Relaxed structures from a DFT study of the reaction H2 → H* + H* (dissociative adsorption) on Mo(110), with half a layer of O in threefold hollows (2×1)

They can include metastable forms and reference structures, such as a clean host or a free molecule. Learned potentials proposed many of the starting structures, and made any amorphous part.

A slab (H2Mo64O8), relaxed in r2SCAN+rVV10 with the first 32 atoms held:
74
Lattice="10.8912 0 0 -3.6304 10.2683 0 0 0 22.5" pbc="T T F"
Mo 0.908 1.284 6
Mo 3.63 1.284 6
Mo 6.353 1.284 6
Mo 9.076 1.284 6
Mo 0 3.851 6
Mo 2.723 3.851 6
Mo 5.446 3.851 6
Mo 8.168 3.851 6
Mo -0.908 6.418 6
Mo 1.815 6.418 6
Mo 4.538 6.418 6
Mo 7.261 6.418 6
Mo -1.815 8.985 6
Mo 0.908 8.985 6
Mo 3.63 8.985 6
Mo 6.353 8.985 6
Mo 0 0 8.223
Mo 2.723 0 8.223
Mo 5.446 0 8.223
Mo 8.168 0 8.223
Mo -0.908 2.567 8.223
Mo 1.815 2.567 8.223
Mo 4.538 2.567 8.223
Mo 7.261 2.567 8.223
Mo -1.815 5.134 8.223
Mo 0.908 5.134 8.223
Mo 3.63 5.134 8.223
Mo 6.353 5.134 8.223
Mo -2.723 7.701 8.223
Mo 0 7.701 8.223
Mo 2.723 7.701 8.223
Mo 5.446 7.701 8.223
Mo 3.613 1.295 10.434
Mo 9.055 1.297 10.43
Mo 2.71 3.867 10.438
Mo 8.148 3.862 10.427
Mo 1.807 6.427 10.442
Mo 7.242 6.432 10.425
Mo 0.886 9 10.428
Mo 6.335 9.011 10.421
Mo 0.905 1.292 10.483
Mo 6.339 1.291 10.491
Mo -0.011 3.856 10.48
Mo 5.432 3.866 10.491
Mo -0.915 6.425 10.481
Mo 4.544 6.434 10.473
Mo -1.823 8.992 10.482
Mo 3.622 8.994 10.485
Mo 5.331 0.072 12.638
Mo 10.775 0.071 12.631
Mo 4.428 2.65 12.65
Mo 9.864 2.652 12.628
Mo 8.95 5.212 12.631
Mo 2.606 7.789 12.626
Mo 8.056 7.78 12.621
Mo 1.809 2.521 12.679
Mo 7.276 2.53 12.696
Mo 0.881 5.104 12.679
Mo 6.358 5.102 12.688
Mo 3.467 5.154 12.735
Mo 0.009 7.672 12.698
Mo 5.454 7.657 12.677
Mo -0.891 10.236 12.7
Mo 4.553 10.234 12.701
O 1.289 0.898 13.808
O 6.739 0.904 13.815
O 0.408 3.473 13.813
O 5.869 3.47 13.822
O -0.528 6.046 13.813
O 5.011 6.079 13.827
O -1.431 8.612 13.809
O 4.023 8.609 13.804
H 3.236 4.376 14.487
H 2.757 5.075 14.517

A slab (H2Mo64O8), relaxed in r2SCAN+rVV10 with the first 32 atoms held:
74
Lattice="10.8912 0 0 -3.6304 10.2683 0 0 0 22.5" pbc="T T F"
Mo 0.908 1.284 6
Mo 3.63 1.284 6
Mo 6.353 1.284 6
Mo 9.076 1.284 6
Mo 0 3.851 6
Mo 2.723 3.851 6
Mo 5.446 3.851 6
Mo 8.168 3.851 6
Mo -0.908 6.418 6
Mo 1.815 6.418 6
Mo 4.538 6.418 6
Mo 7.261 6.418 6
Mo -1.815 8.985 6
Mo 0.908 8.985 6
Mo 3.63 8.985 6
Mo 6.353 8.985 6
Mo 0 0 8.223
Mo 2.723 0 8.223
Mo 5.446 0 8.223
Mo 8.168 0 8.223
Mo -0.908 2.567 8.223
Mo 1.815 2.567 8.223
Mo 4.538 2.567 8.223
Mo 7.261 2.567 8.223
Mo -1.815 5.134 8.223
Mo 0.908 5.134 8.223
Mo 3.63 5.134 8.223
Mo 6.353 5.134 8.223
Mo -2.723 7.701 8.223
Mo 0 7.701 8.223
Mo 2.723 7.701 8.223
Mo 5.446 7.701 8.223
Mo 3.612 1.297 10.43
Mo 9.057 1.298 10.431
Mo 2.704 3.865 10.43
Mo 8.149 3.864 10.431
Mo 1.796 6.432 10.431
Mo 7.242 6.432 10.431
Mo 0.889 8.999 10.431
Mo 6.334 8.999 10.43
Mo 0.903 1.291 10.485
Mo 6.348 1.291 10.485
Mo -0.005 3.858 10.485
Mo 5.44 3.858 10.484
Mo -0.913 6.425 10.484
Mo 4.532 6.424 10.486
Mo -1.82 8.992 10.484
Mo 3.625 8.993 10.484
Mo 5.337 0.08 12.632
Mo 10.782 0.079 12.631
Mo 4.429 2.647 12.629
Mo 9.874 2.648 12.632
Mo 3.52 5.213 12.635
Mo 8.966 5.213 12.631
Mo 2.614 7.783 12.63
Mo 8.06 7.782 12.63
Mo 1.834 2.537 12.696
Mo 7.28 2.538 12.7
Mo 0.925 5.106 12.696
Mo 6.372 5.105 12.698
Mo 0.02 7.672 12.699
Mo 5.465 7.673 12.698
Mo -0.888 10.239 12.699
Mo 4.557 10.24 12.699
O 1.303 0.914 13.81
O 6.748 0.915 13.812
O 0.401 3.483 13.811
O 5.839 3.482 13.811
O -0.513 6.048 13.81
O 4.937 6.052 13.811
O -1.419 8.616 13.811
O 4.026 8.616 13.81
H 2.646 4.416 15.861
H 3.22 4.887 15.909

A slab (H2Mo64O8), relaxed in r2SCAN+rVV10 with the first 32 atoms held:
74
Lattice="10.8912 0 0 -3.6304 10.2683 0 0 0 22.5" pbc="T T F"
Mo 0.908 1.284 6
Mo 3.63 1.284 6
Mo 6.353 1.284 6
Mo 9.076 1.284 6
Mo 0 3.851 6
Mo 2.723 3.851 6
Mo 5.446 3.851 6
Mo 8.168 3.851 6
Mo -0.908 6.418 6
Mo 1.815 6.418 6
Mo 4.538 6.418 6
Mo 7.261 6.418 6
Mo -1.815 8.985 6
Mo 0.908 8.985 6
Mo 3.63 8.985 6
Mo 6.353 8.985 6
Mo 0 0 8.223
Mo 2.723 0 8.223
Mo 5.446 0 8.223
Mo 8.168 0 8.223
Mo -0.908 2.567 8.223
Mo 1.815 2.567 8.223
Mo 4.538 2.567 8.223
Mo 7.261 2.567 8.223
Mo -1.815 5.134 8.223
Mo 0.908 5.134 8.223
Mo 3.63 5.134 8.223
Mo 6.353 5.134 8.223
Mo -2.723 7.701 8.223
Mo 0 7.701 8.223
Mo 2.723 7.701 8.223
Mo 5.446 7.701 8.223
Mo 3.611 1.298 10.431
Mo 9.057 1.297 10.43
Mo 2.704 3.865 10.431
Mo 8.15 3.864 10.43
Mo 1.796 6.432 10.431
Mo 7.242 6.432 10.43
Mo 0.889 8.999 10.431
Mo 6.334 8.999 10.43
Mo 0.902 1.291 10.485
Mo 6.348 1.291 10.484
Mo -0.006 3.858 10.485
Mo 5.441 3.858 10.485
Mo -0.913 6.425 10.485
Mo 4.533 6.425 10.484
Mo -1.821 8.992 10.485
Mo 3.625 8.992 10.484
Mo 5.336 0.081 12.631
Mo 10.782 0.081 12.631
Mo 4.429 2.647 12.633
Mo 9.876 2.646 12.631
Mo 3.522 5.214 12.632
Mo 8.968 5.215 12.63
Mo 2.614 7.781 12.631
Mo 8.059 7.783 12.629
Mo 1.835 2.538 12.7
Mo 7.281 2.538 12.698
Mo 0.927 5.105 12.7
Mo 6.373 5.105 12.695
Mo 0.018 7.672 12.699
Mo 5.464 7.672 12.697
Mo -0.889 10.239 12.699
Mo 4.558 10.239 12.698
O 1.303 0.915 13.811
O 6.75 0.914 13.809
O 0.395 3.482 13.812
O 5.843 3.482 13.81
O -0.511 6.05 13.812
O 4.936 6.049 13.81
O -1.421 8.616 13.81
O 4.027 8.615 13.809
H 7.067 5.653 15.911
H 7.772 5.821 16.082

A slab (H2Mo64O8), relaxed in r2SCAN+rVV10 with the first 32 atoms held:
74
Lattice="10.8912 0 0 -3.6304 10.2683 0 0 0 22.5" pbc="T T F"
Mo 0.908 1.284 6
Mo 3.63 1.284 6
Mo 6.353 1.284 6
Mo 9.076 1.284 6
Mo 0 3.851 6
Mo 2.723 3.851 6
Mo 5.446 3.851 6
Mo 8.168 3.851 6
Mo -0.908 6.418 6
Mo 1.815 6.418 6
Mo 4.538 6.418 6
Mo 7.261 6.418 6
Mo -1.815 8.985 6
Mo 0.908 8.985 6
Mo 3.63 8.985 6
Mo 6.353 8.985 6
Mo 0 0 8.223
Mo 2.723 0 8.223
Mo 5.446 0 8.223
Mo 8.168 0 8.223
Mo -0.908 2.567 8.223
Mo 1.815 2.567 8.223
Mo 4.538 2.567 8.223
Mo 7.261 2.567 8.223
Mo -1.815 5.134 8.223
Mo 0.908 5.134 8.223
Mo 3.63 5.134 8.223
Mo 6.353 5.134 8.223
Mo -2.723 7.701 8.223
Mo 0 7.701 8.223
Mo 2.723 7.701 8.223
Mo 5.446 7.701 8.223
Mo 3.616 1.3 10.439
Mo 9.059 1.297 10.422
Mo 2.71 3.868 10.442
Mo 8.153 3.863 10.422
Mo 1.796 6.433 10.433
Mo 7.241 6.435 10.427
Mo 0.887 9.001 10.429
Mo 6.332 9.002 10.426
Mo 0.898 1.292 10.477
Mo 6.346 1.289 10.485
Mo -0.011 3.859 10.472
Mo 5.438 3.857 10.488
Mo -0.919 6.429 10.477
Mo 4.533 6.424 10.488
Mo -1.824 8.995 10.483
Mo 3.624 8.992 10.485
Mo 5.335 0.083 12.64
Mo 10.783 0.098 12.626
Mo 9.879 2.672 12.617
Mo 8.962 5.226 12.625
Mo 2.598 7.797 12.64
Mo 8.049 7.785 12.635
Mo 1.801 2.545 12.697
Mo 7.278 2.537 12.686
Mo 4.441 2.643 12.664
Mo 0.872 5.122 12.683
Mo 6.366 5.108 12.685
Mo 3.515 5.228 12.671
Mo -0.011 7.699 12.689
Mo 5.456 7.667 12.692
Mo 4.553 10.233 12.696
Mo -0.9 10.254 12.701
O 1.289 0.899 13.824
O 6.749 0.91 13.81
O 0.384 3.476 13.826
H 3.229 3.522 13.781
O 5.898 3.475 13.818
O -0.533 6.073 13.814
H 2.306 6.103 13.784
O 5.006 6.05 13.833
O -1.44 8.629 13.812
O 4.043 8.62 13.818

A slab (H2Mo64O8), relaxed in r2SCAN+rVV10 with the first 32 atoms held:
74
Lattice="10.8912 0 0 -3.6304 10.2683 0 0 0 22.5" pbc="T T F"
Mo 0.908 1.284 6
Mo 3.63 1.284 6
Mo 6.353 1.284 6
Mo 9.076 1.284 6
Mo 0 3.851 6
Mo 2.723 3.851 6
Mo 5.446 3.851 6
Mo 8.168 3.851 6
Mo -0.908 6.418 6
Mo 1.815 6.418 6
Mo 4.538 6.418 6
Mo 7.261 6.418 6
Mo -1.815 8.985 6
Mo 0.908 8.985 6
Mo 3.63 8.985 6
Mo 6.353 8.985 6
Mo 0 0 8.223
Mo 2.723 0 8.223
Mo 5.446 0 8.223
Mo 8.168 0 8.223
Mo -0.908 2.567 8.223
Mo 1.815 2.567 8.223
Mo 4.538 2.567 8.223
Mo 7.261 2.567 8.223
Mo -1.815 5.134 8.223
Mo 0.908 5.134 8.223
Mo 3.63 5.134 8.223
Mo 6.353 5.134 8.223
Mo -2.723 7.701 8.223
Mo 0 7.701 8.223
Mo 2.723 7.701 8.223
Mo 5.446 7.701 8.223
Mo 3.609 1.299 10.429
Mo 9.054 1.3 10.426
Mo 2.709 3.867 10.439
Mo 8.152 3.864 10.422
Mo 1.802 6.434 10.442
Mo 7.245 6.431 10.421
Mo 0.888 9.001 10.432
Mo 6.333 9.002 10.427
Mo 0.898 1.294 10.481
Mo 6.348 1.292 10.485
Mo -0.01 3.858 10.476
Mo 5.439 3.857 10.486
Mo -0.919 6.426 10.471
Mo 4.531 6.424 10.488
Mo -1.827 8.995 10.477
Mo 3.625 8.99 10.488
Mo 5.32 0.097 12.639
Mo 10.772 0.086 12.635
Mo 4.428 2.65 12.64
Mo 9.875 2.667 12.626
Mo 8.973 5.241 12.616
Mo 8.055 7.794 12.624
Mo 7.274 2.533 12.695
Mo 1.823 2.553 12.7
Mo 0.895 5.112 12.697
Mo 6.372 5.107 12.686
Mo 3.534 5.211 12.664
Mo -0.037 7.69 12.683
Mo 5.457 7.677 12.684
Mo 2.609 7.795 12.67
Mo 4.547 10.237 12.691
Mo -0.919 10.266 12.688
O 1.283 0.93 13.812
O 6.765 0.92 13.818
O 0.383 3.468 13.823
O 5.84 3.48 13.809
O -0.52 6.043 13.826
O 4.993 6.044 13.818
H 2.323 6.089 13.781
O -1.441 8.641 13.814
O 4.097 8.619 13.832
H 1.398 8.669 13.782
